Relaxed structures: Fm-3m Al(110) on Pbam PbZrO3(001)

6 cells of Al(110) on 1 of PbZrO3(001), with [1-10] along [100]; the film is strained by +4.5% and −1.1% in the plane and −0.8% along its normal. The learned potential PET-MAD placed the film on the substrate, for up to three pairs of terminations. DFT then relaxed up to 6 Å on each side of the interface, with the rest of the substrate held and the rest of the film rigid, and the same atoms of each slab alone.

The strained slab of Fm-3m Al(110) alone (Al54), relaxed in r2SCAN+rVV10:
54
Lattice="5.8805 0 0 0 11.8044 0 0 0 25.6" pbc="T T F"
Al 2.936 0.989 7.174
Al 5.877 0.989 7.174
Al 2.937 4.924 7.174
Al 5.877 4.924 7.174
Al 2.937 8.858 7.174
Al 5.877 8.858 7.174
Al 1.466 2.957 8.502
Al 4.407 2.957 8.502
Al 1.466 6.892 8.502
Al 4.407 6.892 8.502
Al 1.466 10.826 8.502
Al 4.407 10.826 8.502
Al 2.936 0.99 9.958
Al 5.877 0.99 9.958
Al 2.936 4.924 9.959
Al 5.877 4.924 9.959
Al 2.936 8.859 9.959
Al 5.877 8.859 9.959
Al 1.466 2.958 11.395
Al 4.406 2.958 11.395
Al 1.466 6.892 11.395
Al 4.406 6.892 11.395
Al 1.466 10.827 11.395
Al 4.406 10.827 11.395
Al 2.936 0.99 12.796
Al 5.876 0.99 12.796
Al 2.936 4.925 12.796
Al 5.876 4.925 12.796
Al 2.936 8.86 12.796
Al 5.876 8.86 12.796
Al 1.467 2.955 14.209
Al 4.407 2.955 14.209
Al 1.467 6.89 14.209
Al 4.407 6.89 14.209
Al 1.467 10.825 14.209
Al 4.407 10.825 14.209
Al 2.937 0.988 15.569
Al 5.877 0.988 15.569
Al 2.937 4.923 15.569
Al 5.877 4.923 15.569
Al 2.937 8.858 15.569
Al 5.877 8.858 15.569
Al 1.468 2.955 17.028
Al 4.408 2.955 17.028
Al 1.468 6.89 17.028
Al 4.408 6.89 17.028
Al 1.468 10.825 17.028
Al 4.408 10.825 17.028
Al 2.938 0.986 18.316
Al 5.879 0.986 18.316
Al 2.938 4.92 18.316
Al 5.879 4.92 18.316
Al 2.938 8.855 18.316
Al 5.879 8.855 18.316

The interface (Al54O72Pb24Zr24), relaxed in r2SCAN+rVV10:
174
Lattice="5.8805 0 0 0 11.8044 0 0 0 50.4" pbc="T T F"
Pb 1.123 1.361 7.302
Pb 4.069 4.543 7.31
Pb 1.805 7.257 7.318
Pb 4.75 10.448 7.317
O 4.814 0.945 7.441
O 1.878 4.953 7.442
O 3.997 6.843 7.443
O 1.06 10.867 7.442
O 0.334 2.697 9.122
O 3.272 3.201 9.121
O 2.614 8.608 9.122
O 5.556 9.095 9.117
Zr 4.384 1.483 9.408
Zr 1.443 4.419 9.408
Zr 4.435 7.383 9.407
Zr 1.496 10.324 9.408
O 5.875 5.896 9.476
O 2.944 11.802 9.478
O 2.935 5.903 9.946
O 5.878 11.8 9.947
Pb 1.174 1.439 11.482
O 4.551 1.85 11.47
O 1.608 4.05 11.47
Pb 4.113 4.468 11.483
Pb 1.763 7.347 11.484
O 4.275 7.749 11.47
O 1.337 9.956 11.47
Pb 4.701 10.369 11.484
O 0 0 13.134
O 2.94 5.902 13.134
O 2.94 0 13.341
O 0 5.902 13.341
Zr 4.36 1.469 13.522
Zr 1.42 4.433 13.522
Zr 4.46 7.371 13.522
Zr 1.52 10.335 13.522
O 0.182 2.816 13.787
O 3.122 3.086 13.787
O 2.759 8.718 13.787
O 5.699 8.989 13.787
O 4.705 1.11 15.573
Pb 1.231 1.52 15.573
Pb 4.172 4.382 15.573
O 1.764 4.792 15.573
O 4.116 7.013 15.573
Pb 1.709 7.422 15.573
Pb 4.649 10.284 15.573
O 1.176 10.694 15.573
O 0.182 2.816 17.359
O 3.122 3.086 17.359
O 2.759 8.718 17.359
O 5.699 8.989 17.359
Zr 4.36 1.469 17.624
Zr 1.42 4.433 17.624
Zr 4.46 7.371 17.624
Zr 1.52 10.335 17.624
O 2.94 0 17.805
O 0 5.902 17.805
O 0 0 18.012
O 2.94 5.902 18.012
Pb 1.189 1.45 19.669
O 4.562 1.858 19.669
O 1.622 4.045 19.669
Pb 4.129 4.452 19.669
Pb 1.752 7.352 19.669
O 4.259 7.76 19.669
O 1.319 9.947 19.669
Pb 4.692 10.354 19.669
O 0 0 21.327
O 2.94 5.902 21.327
O 2.94 0 21.534
O 0 5.902 21.534
Zr 4.36 1.469 21.715
Zr 1.42 4.433 21.715
Zr 4.46 7.371 21.715
Zr 1.52 10.335 21.715
O 0.182 2.816 21.98
O 3.122 3.086 21.98
O 2.759 8.718 21.98
O 5.699 8.989 21.98
O 4.705 1.11 23.766
Pb 1.231 1.52 23.766
Pb 4.172 4.382 23.766
O 1.764 4.792 23.766
O 4.116 7.013 23.766
Pb 1.709 7.422 23.766
Pb 4.649 10.284 23.766
O 1.176 10.694 23.766
O 0.137 2.835 25.538
O 3.122 3.075 25.525
O 2.759 8.73 25.524
O 5.746 8.968 25.541
Zr 4.38 1.473 25.838
Zr 1.428 4.413 25.801
Zr 4.453 7.392 25.8
Zr 1.501 10.333 25.839
O 5.877 5.899 26.022
O 2.944 11.803 25.974
O 0.001 0 26.225
O 2.938 5.904 26.218
Pb 4.245 4.39 27.741
Pb 1.642 7.421 27.742
O 1.567 3.868 27.799
O 4.306 7.939 27.799
Pb 1.323 1.257 27.947
O 4.399 1.7 27.958
O 1.502 10.111 27.959
Pb 4.539 10.547 27.95
O 5.879 5.903 29.142
O 2.94 5.905 29.185
O 0 0 29.519
Zr 1.443 4.569 29.675
Zr 4.439 7.239 29.677
Zr 4.439 1.591 30.059
Zr 1.441 10.219 30.059
O 2.943 0.002 30.163
O 0.021 3.093 30.213
O 3.015 3.176 30.194
O 2.868 8.635 30.194
O 5.862 8.715 30.209
Al 5.862 3.626 32.021
Al 3.023 3.666 31.986
Al 2.861 8.146 31.986
Al 0.021 8.185 32.019
Al 2.941 0.003 32.055
Al 0.002 0.005 32.217
Al 1.459 5.875 32.91
Al 4.424 5.938 32.908
Al 4.386 1.898 33.418
Al 1.496 9.914 33.417
Al 1.502 1.934 33.487
Al 4.383 9.878 33.485
Al 2.964 4.033 34.764
Al 5.875 4.022 34.777
Al 0.008 7.79 34.777
Al 2.92 7.78 34.763
Al 0.001 0.004 34.913
Al 2.942 0.004 34.905
Al 1.473 2.001 36.247
Al 4.415 1.999 36.237
Al 1.473 5.901 36.227
Al 4.411 5.912 36.227
Al 1.469 9.814 36.237
Al 4.41 9.812 36.247
Al 0.002 0.004 37.625
Al 2.942 0.004 37.625
Al 0.002 3.939 37.625
Al 2.942 3.939 37.625
Al 0.002 7.874 37.625
Al 2.942 7.874 37.625
Al 1.472 1.969 39.039
Al 4.413 1.969 39.039
Al 1.472 5.904 39.039
Al 4.413 5.904 39.039
Al 1.472 9.839 39.039
Al 4.413 9.839 39.039
Al 0.002 0.002 40.399
Al 2.943 0.002 40.399
Al 0.002 3.937 40.399
Al 2.943 3.937 40.399
Al 0.002 7.871 40.399
Al 2.943 7.871 40.399
Al 1.474 1.969 41.858
Al 4.414 1.969 41.858
Al 1.474 5.904 41.858
Al 4.414 5.904 41.858
Al 1.474 9.839 41.858
Al 4.414 9.839 41.858
Al 0.004 -0.001 43.146
Al 2.944 -0.001 43.146
Al 0.004 3.934 43.146
Al 2.944 3.934 43.146
Al 0.004 7.869 43.146
Al 2.944 7.869 43.146

The interface (Al54O72Pb24Zr24), relaxed in r2SCAN+rVV10:
174
Lattice="5.8805 0 0 0 11.8044 0 0 0 50.4" pbc="T T F"
O 0.055 2.835 7.209
O 2.994 3.064 7.211
O 2.888 8.742 7.207
O 5.832 8.959 7.197
O 2.938 0.002 7.484
Zr 4.312 1.585 7.511
Zr 1.372 4.317 7.513
O 5.872 5.895 7.489
Zr 4.505 7.492 7.511
Zr 1.564 10.216 7.514
O 2.937 5.903 7.794
O 0.001 11.802 7.794
Pb 1.255 1.322 9.309
Pb 4.201 4.589 9.306
Pb 1.68 7.224 9.318
Pb 4.617 10.495 9.325
O 4.401 1.775 9.45
O 1.453 4.12 9.452
O 4.426 7.681 9.451
O 1.484 10.019 9.453
O 0.002 0 11.048
O 2.937 5.905 11.045
O 5.878 5.901 11.387
O 2.945 11.802 11.384
Zr 4.368 1.481 11.527
Zr 1.427 4.426 11.526
Zr 4.452 7.381 11.526
Zr 1.513 10.328 11.527
O 0.182 2.816 11.784
O 3.122 3.086 11.784
O 2.759 8.718 11.784
O 5.699 8.989 11.784
O 4.705 1.11 13.57
Pb 1.231 1.52 13.57
Pb 4.172 4.382 13.57
O 1.764 4.792 13.57
O 4.116 7.013 13.57
Pb 1.709 7.422 13.57
Pb 4.649 10.284 13.57
O 1.176 10.694 13.57
O 0.182 2.816 15.356
O 3.122 3.086 15.356
O 2.759 8.718 15.356
O 5.699 8.989 15.356
Zr 4.36 1.469 15.621
Zr 1.42 4.433 15.621
Zr 4.46 7.371 15.621
Zr 1.52 10.335 15.621
O 2.94 0 15.801
O 0 5.902 15.801
O 0 0 16.008
O 2.94 5.902 16.008
Pb 1.189 1.45 17.666
O 4.562 1.858 17.666
O 1.622 4.045 17.666
Pb 4.129 4.452 17.666
Pb 1.752 7.352 17.666
O 4.259 7.76 17.666
O 1.319 9.947 17.666
Pb 4.692 10.354 17.666
O 0 0 19.324
O 2.94 5.902 19.324
O 2.94 0 19.531
O 0 5.902 19.531
Zr 4.36 1.469 19.711
Zr 1.42 4.433 19.711
Zr 4.46 7.371 19.711
Zr 1.52 10.335 19.711
O 0.182 2.816 19.977
O 3.122 3.086 19.977
O 2.759 8.718 19.977
O 5.699 8.989 19.977
O 4.705 1.11 21.763
Pb 1.231 1.52 21.763
Pb 4.172 4.382 21.763
O 1.764 4.792 21.763
O 4.116 7.013 21.763
Pb 1.709 7.422 21.763
Pb 4.649 10.284 21.763
O 1.176 10.694 21.763
O 0.182 2.816 23.549
O 3.122 3.086 23.549
O 2.759 8.718 23.549
O 5.699 8.989 23.549
Zr 4.36 1.469 23.814
Zr 1.42 4.433 23.814
Zr 4.46 7.371 23.814
Zr 1.52 10.335 23.814
O 2.94 0 23.994
O 0 5.902 23.994
O 0 0 24.201
O 2.94 5.902 24.201
Pb 1.736 7.334 25.81
O 4.274 7.744 25.839
O 1.337 9.963 25.837
Pb 1.173 1.421 25.862
O 4.538 1.863 25.875
O 1.615 4.079 25.878
Pb 4.127 4.34 25.852
Pb 4.659 10.397 25.873
O 5.864 0.02 27.522
O 2.959 0.033 27.558
O 2.923 5.962 27.616
O 0.049 5.95 27.741
Zr 4.471 7.412 27.833
Zr 1.565 10.414 27.85
Zr 1.412 4.343 27.921
Zr 4.373 1.45 28.028
O 5.786 8.969 28.048
O 3.073 3.078 28.149
O 2.902 8.854 28.073
O 5.873 2.961 28.203
Pb 4.304 4.589 29.594
Pb 1.583 7.39 29.553
Pb 4.699 10.129 29.905
O 1.234 10.443 29.918
O 1.712 4.944 29.987
O 4.286 7.281 30.047
O 4.391 0.911 30.059
Pb 1.194 1.841 31.079
Al 1.573 10.908 31.566
Al 1.559 4.573 31.718
Al 4.124 0.764 31.804
Al 4.367 7.591 31.807
Al 4.429 4 32.391
Al 1.454 7.991 32.383
Al 3.109 9.928 33.43
Al 5.788 9.99 33.447
Al 5.871 5.993 33.525
Al 2.769 2.165 33.634
Al 2.947 6.004 33.575
Al 5.823 2.038 33.67
Al 1.466 0.024 34.915
Al 4.342 0.125 34.913
Al 4.419 7.984 34.925
Al 1.421 4.091 35.003
Al 4.394 4.052 35.028
Al 1.46 8.034 35.005
Al 2.903 2.071 36.426
Al 5.862 2.063 36.431
Al 2.922 6.035 36.411
Al 5.866 6.037 36.409
Al 2.938 9.954 36.4
Al 5.86 9.965 36.392
Al 1.455 0.119 37.782
Al 4.396 0.119 37.782
Al 1.455 4.053 37.782
Al 4.396 4.053 37.782
Al 1.455 7.988 37.782
Al 4.396 7.988 37.782
Al 2.926 2.084 39.196
Al 5.867 2.084 39.196
Al 2.926 6.019 39.196
Al 5.867 6.019 39.196
Al 2.926 9.953 39.196
Al 5.867 9.953 39.196
Al 1.456 0.116 40.556
Al 4.396 0.116 40.556
Al 1.456 4.051 40.556
Al 4.396 4.051 40.556
Al 1.456 7.986 40.556
Al 4.396 7.986 40.556
Al 2.927 2.084 42.015
Al 5.868 2.084 42.015
Al 2.927 6.019 42.015
Al 5.868 6.019 42.015
Al 2.927 9.953 42.015
Al 5.868 9.953 42.015
Al 1.458 0.114 43.303
Al 4.398 0.114 43.303
Al 1.458 4.049 43.303
Al 4.398 4.049 43.303
Al 1.458 7.984 43.303
Al 4.398 7.984 43.303
